Relaxed surfaces of BaBi6V4O20 (P-1)

Miller indices refer to the conventional cell with roughly a = 7.3 Å, b = 8.1 Å, c = 9.5 Å, alpha = 107.5°, beta = 91.9°, gamma = 113.0°. A slab's termination, or an adsorbate's site, needn't be the most stable one. Unless it was free, the lattice is the bulk crystal's, which may come from another functional.

A (-211) slab (4 Ba, 24 Bi, 80 O and 16 V atoms), relaxed in r2SCAN:
124
Lattice="10.4503 0 0 4.0284 13.4236 0 0 0 29.3411" pbc="T T F"
O 9.035 9.767 8.05
O 6.311 8.271 8.204
O 11.22 7.043 8.459
O 7.639 4.724 8.771
O 4.335 6.499 8.782
O 3.684 2.432 8.867
Ba 8.571 7.258 9.02
O 10.866 11.415 9.233
O 2.206 4.732 9.265
O 0.374 0.235 9.359
V 5.256 7.811 9.365
V 9.382 10.607 9.4
O 9.083 2.42 9.503
Bi 8.768 0.149 9.669
Bi 4.794 0.745 9.723
Bi 4.322 4.387 9.665
V 11.772 6.179 9.731
Bi 1.52 2.28 9.8
Bi 12.658 9.649 9.823
O 8.104 11.801 9.757
V 7.809 3.528 9.889
O 4.322 9.238 9.87
Bi 5.793 11.976 9.886
O 6.339 2.628 10.032
O 2.701 0.505 10.379
O 10.381 5.765 10.642
O 9.535 9.313 10.612
O 13.409 11.573 10.562
O 6.27 7.221 10.668
O 2.291 7.257 10.703
O 3.062 3.234 11.388
O 8.056 4.264 11.479
O 8.789 0.561 11.792
O 5.131 0.789 11.891
O 11.04 2.217 11.928
O 12.274 9.56 11.951
O 5.71 11.879 12.006
O 4.813 5.034 12.339
O 10.777 11.869 12.339
O 8.536 7.258 12.528
V 9.769 1.56 12.843
V 3.41 4.188 12.807
Bi 9.706 5.446 12.796
Bi 9.617 9.215 12.82
Bi 12.906 11.454 12.757
Bi 6.447 7.156 12.91
Bi 2.578 7.59 12.858
O 7.07 9.472 12.891
O 2.161 5.308 13.138
V 9.931 13.175 13.079
Ba 2.653 0.755 13.171
Bi 6.754 3.267 13.18
V 5.827 10.61 13.232
O 10.978 7.499 13.333
O 4.366 9.79 13.299
O 8.87 2.785 13.656
O 7.305 5.216 13.901
O 10.524 0.572 13.97
O 6.924 0.691 14.038
O 3.733 3.074 14.045
O 8.674 12.61 14.039
O 11.708 10.365 14.618
O 6.027 11.393 14.723
O 9.974 5.261 15.296
O 6.783 7.644 15.304
O 9.061 9.148 15.302
O 6.402 3.119 15.441
O 3.183 7.763 15.371
O 4.837 5.55 15.685
O 2.729 0.835 16.008
O 13.369 11.969 16.042
V 11.908 11.148 16.109
O 1.096 3.027 16.203
Bi 6.953 5.068 16.161
Ba 11.054 7.58 16.17
V 7.804 8.583 16.262
Bi 7.26 1.179 16.431
Bi 0.679 0.744 16.483
Bi 4.001 2.889 16.545
V 10.297 4.147 16.534
V 3.938 6.775 16.498
O 10.666 12.286 16.45
Bi 8.119 12.543 16.521
Bi 4.83 10.304 16.584
O 5.171 1.077 16.813
O 8.894 3.301 17.002
O 6.959 9.89 17.002
O 12.025 9.88 17.335
O 2.667 6.118 17.413
O 5.461 12.198 17.39
O 8.576 7.546 17.45
O 4.918 7.774 17.549
O 5.651 4.071 17.862
O 10.645 5.101 17.953
O 0.965 1.078 18.638
O 7.437 1.114 18.673
O 3.326 2.57 18.699
O 8.2 12.445 18.729
O 4.326 10.186 18.779
O 11.006 7.829 18.962
O 7.368 5.707 19.309
V 5.898 4.806 19.452
Bi 12.187 6.055 19.541
Bi 11.943 9.782 19.455
Bi 5.077 12.11 19.518
O 13.413 12.52 19.471
V 1.935 2.155 19.61
Bi 8.913 7.59 19.618
O 9.631 9.958 19.584
Bi 9.385 3.948 19.676
Bi 4.939 8.186 19.672
O 4.624 5.914 19.838
V 8.354 11.152 19.941
V 8.451 0.523 19.976
O 2.882 8.1 19.982
O 11.501 3.603 20.076
O 6.87 10.344 20.108
Ba 5.136 1.077 20.321
O 10.023 5.903 20.474
O 9.372 1.836 20.559
O 6.068 3.611 20.57
O 2.487 1.292 20.882
O 7.396 0.063 21.137
O 8.7 11.992 21.292

A (-211) slab (4 Ba, 24 Bi, 80 O and 16 V atoms), relaxed in r2SCAN with the first 54 atoms held:
124
Lattice="10.4503 0 0 4.0284 13.4236 0 0 0 28.7592" pbc="T T F"
O 8.763 0.528 11.926
O 5.085 0.64 11.895
O 12.299 9.507 11.98
O 5.7 11.768 11.954
O 10.776 11.841 12.403
O 4.794 5.009 12.609
O 8.61 7.243 12.561
V 3.357 4.139 12.756
Bi 2.661 7.606 12.84
Bi 12.885 11.378 12.838
V 9.761 1.562 12.864
Bi 9.621 9.221 12.936
O 7.144 9.459 12.938
Ba 2.587 0.649 12.979
O 2.058 5.263 13.02
Bi 10.032 5.501 13.022
Bi 6.767 3.344 13.12
Bi 6.541 7.116 13.119
V 9.892 13.16 13.094
V 5.845 10.583 13.202
O 4.408 9.713 13.35
O 11.042 7.479 13.397
O 8.877 2.881 13.555
O 6.862 0.771 14.032
O 3.503 2.954 14.004
O 7.353 5.215 13.978
O 10.54 0.658 14.063
O 8.637 12.606 14.094
O 11.71 10.322 14.666
O 6.025 11.436 14.675
O 9.098 9.152 15.248
O 10.204 5.38 15.337
O 6.845 7.564 15.309
O 3.167 7.676 15.278
O 6.354 3.12 15.363
O 4.83 5.454 15.786
O 2.665 0.856 15.944
O 13.327 12.046 15.992
V 11.89 11.176 16.139
Bi 7.166 1.219 16.222
Bi 6.94 4.991 16.221
V 7.844 8.598 16.247
Bi 3.675 2.834 16.319
O 1.198 3.072 16.321
Ba 11.12 7.686 16.362
O 10.591 12.299 16.403
Bi 8.115 12.538 16.405
Bi 0.596 0.728 16.502
V 3.946 6.773 16.477
Bi 4.85 10.38 16.503
V 10.35 4.196 16.585
O 8.913 3.326 16.732
O 5.097 1.092 16.78
O 6.959 9.917 16.938
O 9.252 9.665 8.171
O 13.729 11.41 8.382
O 6.444 8.429 8.524
O 3.534 2.43 8.589
O 11.199 7.175 8.696
O 7.555 4.733 8.789
O 4.386 6.696 8.756
O 2.126 4.77 9.122
Ba 8.579 7.217 9.338
O 0.345 0.24 9.427
Bi 4.239 4.313 9.356
O 8.212 11.909 9.442
O 8.826 2.335 9.514
V 5.286 7.874 9.545
Bi 12.681 9.848 9.516
V 9.389 10.634 9.463
O 10.979 11.361 9.483
Bi 4.63 0.728 9.573
Bi 5.111 11.527 9.58
Bi 12.757 13.361 9.568
Bi 1.405 2.171 9.701
V 11.83 6.18 9.831
V 7.643 3.521 9.903
O 6.075 2.769 10.087
O 4.387 9.362 10.056
O 2.728 0.681 10.408
O 10.499 5.743 10.845
O 2.515 7.076 10.784
O 9.274 9.473 10.805
O 13.496 11.594 10.801
O 6.165 7.158 10.884
O 3.176 3.347 11.261
O 7.938 4.275 11.479
O 11.04 2.17 11.916
O 12.199 9.935 17.412
O 5.408 12.26 17.43
O 2.656 6.189 17.493
O 8.645 7.654 17.52
O 4.943 7.803 17.479
O 5.803 3.938 18.184
O 10.543 5.009 18.157
O 7.605 1.032 18.736
O 3.003 2.802 18.688
O 8.235 12.519 18.835
O 0.811 1.038 18.86
O 4.574 10.186 18.873
O 11.137 7.833 19.125
O 9.817 10.121 19.234
O 7.396 5.91 19.408
Bi 12.099 9.808 19.484
Bi 5.086 12.222 19.539
O 13.389 12.303 19.512
V 5.98 4.908 19.583
Bi 2.061 6.137 19.582
Bi 5.119 8.186 19.561
Ba 5.15 1.643 19.73
V 1.827 2.172 19.744
Bi 9.003 7.686 19.667
Bi 9.43 4.164 19.848
O 4.577 5.954 19.786
O 3.07 8.086 19.938
V 9.138 11.565 19.937
V 8.089 0.026 19.997
O 11.342 3.47 20.477
O 10.57 12.572 20.475
O 9.957 5.994 20.623
O 2.679 1.301 20.839
O 6.132 3.838 20.827
O 8.149 11.115 21.131
O 8.581 0.978 21.194

A (001) slab (2 Ba, 12 Bi, 40 O and 8 V atoms), relaxed in r2SCAN:
62
Lattice="7.2725 0 0 -3.0931 7.4205 0 0 0 33.0776" pbc="T T F"
Bi -1.511 6.705 8.152
O -0.559 4.942 8.336
O 6.008 0.185 8.494
O 1.217 2.49 8.709
Bi -0.96 3.025 9.162
O 2.958 0.408 9.32
O 3.869 3.115 9.547
V 2.531 2.084 9.693
O -2.507 6.319 9.982
V 3.207 7.161 10.041
O 2.111 6.033 10.77
O 6.447 1.212 10.926
O -0.661 3.892 11.132
O 2.044 2.232 11.316
Bi 0.05 6.049 11.646
Ba 3.702 4.254 12.056
Bi 0.114 2.47 12.679
O -1.999 6.345 12.845
O 0.902 4.63 13.088
O 5.183 2.495 13.444
O 0.903 7.261 13.534
V 4.091 1.427 14.256
O 2.563 2.184 14.266
V -2.417 6.386 14.486
O 3.552 5.311 14.616
O 0.233 0.567 14.975
Bi 1.135 5.364 15.087
O -1.075 5.792 15.379
O 0.225 3.376 15.465
O 4.53 1.249 15.874
Bi 1.387 1.824 16.373
Bi 5.587 3.506 16.705
O 2.444 4.08 17.203
O -0.524 1.954 17.612
O -2.317 6.958 17.699
Bi 2.745 7.386 17.991
O -0.532 4.763 18.102
O 3.421 0.019 18.461
V -0.975 6.364 18.592
O 4.411 3.145 18.812
V 2.882 3.902 18.822
O 2.977 5.489 19.543
O 1.79 2.835 19.633
O 6.071 0.699 19.989
O -1.393 6.405 20.232
Bi -0.414 2.859 20.398
Ba 3.271 1.075 21.021
Bi 3.83 6.701 21.431
O 4.93 3.097 21.761
O 0.362 1.437 21.946
O 0.527 4.118 22.151
O 1.769 6.717 22.308
V 0.673 5.589 23.036
O -0.885 6.431 23.096
V 4.442 3.246 23.384
O 3.104 2.214 23.53
O 4.015 4.921 23.758
Bi 0.661 2.304 23.916
O 5.756 2.84 24.369
O 0.965 5.144 24.584
O 0.26 0.387 24.741
Bi -1.881 6.045 24.925

A (-111) slab (3 Ba, 18 Bi, 60 O and 12 V atoms), relaxed in r2SCAN with the first 39 atoms held:
93
Lattice="8.5165 0 0 0.5797 11.5511 0 0 0 29.9142" pbc="T T F"
O 3.646 1.362 12.223
O 4.63 5.965 12.237
Bi 8.833 8.452 12.23
O 8.033 10.553 12.366
O 6.591 8.44 12.724
O 0.897 1.477 12.853
O 1.882 6.08 12.868
Bi 5.791 10.541 12.86
V 2.463 1.774 13.419
Bi 0.246 4.758 13.524
O 6.178 1.663 13.563
O 2.588 3.41 13.924
O 4.303 8.932 14.038
Bi 5.814 7.037 14.15
O 6.267 4.291 14.218
O 1.417 9.128 14.162
O 8.01 6.62 14.265
O 2.612 0.795 14.797
V 6.218 2.745 14.89
Ba 0 0 14.957
V 2.878 8.806 15.024
O 6.484 10.756 15.117
O 1.086 4.931 15.649
O 2.829 7.26 15.696
O 7.679 2.423 15.752
Bi 3.282 4.515 15.764
O 4.793 2.619 15.876
O 6.508 8.141 15.99
Bi 8.85 6.793 16.39
O 2.918 9.888 16.351
V 6.633 9.777 16.495
O 7.214 5.471 17.047
Bi 3.305 1.01 17.054
O 8.199 10.074 17.061
O 2.505 3.111 17.19
O 1.064 0.998 17.548
Bi 0.264 3.099 17.684
O 4.466 5.586 17.677
O 5.451 10.189 17.691
O 8.698 8.94 7.281
O 3.386 5.653 8.274
O 6.263 9.697 8.498
Bi 1.773 7.091 8.598
V 7.981 9.569 8.608
Bi 5.249 0.548 8.745
Bi 2.778 3.76 8.83
O 3.196 8.882 8.841
O 8.444 11.223 8.933
O 3.224 0.048 9.232
O 0.799 5.024 9.237
O 4.624 2.619 9.349
O 6.528 5.187 9.293
Ba 5.496 7.457 9.865
O 8.345 8.407 9.897
V 3.32 10.127 10.008
V 7.839 4.748 10.186
O 2.728 7.002 10.562
O 5.928 0.705 10.76
O 7.612 3.135 10.751
O 2.951 4.19 10.941
O 1.879 10.301 10.937
Bi 8.277 0.477 10.975
O 4.589 9.686 11.04
Bi 5.276 2.704 11.459
O 7.886 5.787 11.569
V 3.056 5.763 11.689
V 6.04 5.789 18.225
O 1.211 5.764 18.345
Bi 3.82 8.847 18.456
O 4.508 1.865 18.874
Bi 0.819 11.074 18.939
O 7.217 1.25 18.977
O 6.145 7.362 18.974
O 1.484 8.416 19.163
O 3.169 10.846 19.154
O 6.368 4.549 19.352
V 1.257 6.803 19.729
V 5.776 1.424 19.906
O 0.752 3.144 20.018
Ba 3.6 4.094 20.049
O 2.568 6.364 20.621
O 4.473 8.932 20.565
O 8.297 6.527 20.677
O 5.872 11.503 20.682
O 0.652 0.328 20.982
O 5.9 2.669 21.073
Bi 6.318 7.791 21.084
Bi 3.847 11.003 21.17
V 1.116 1.982 21.306
Bi 7.323 4.461 21.316
O 2.833 1.854 21.417
O 5.71 5.898 21.64
O 0.398 2.611 22.634
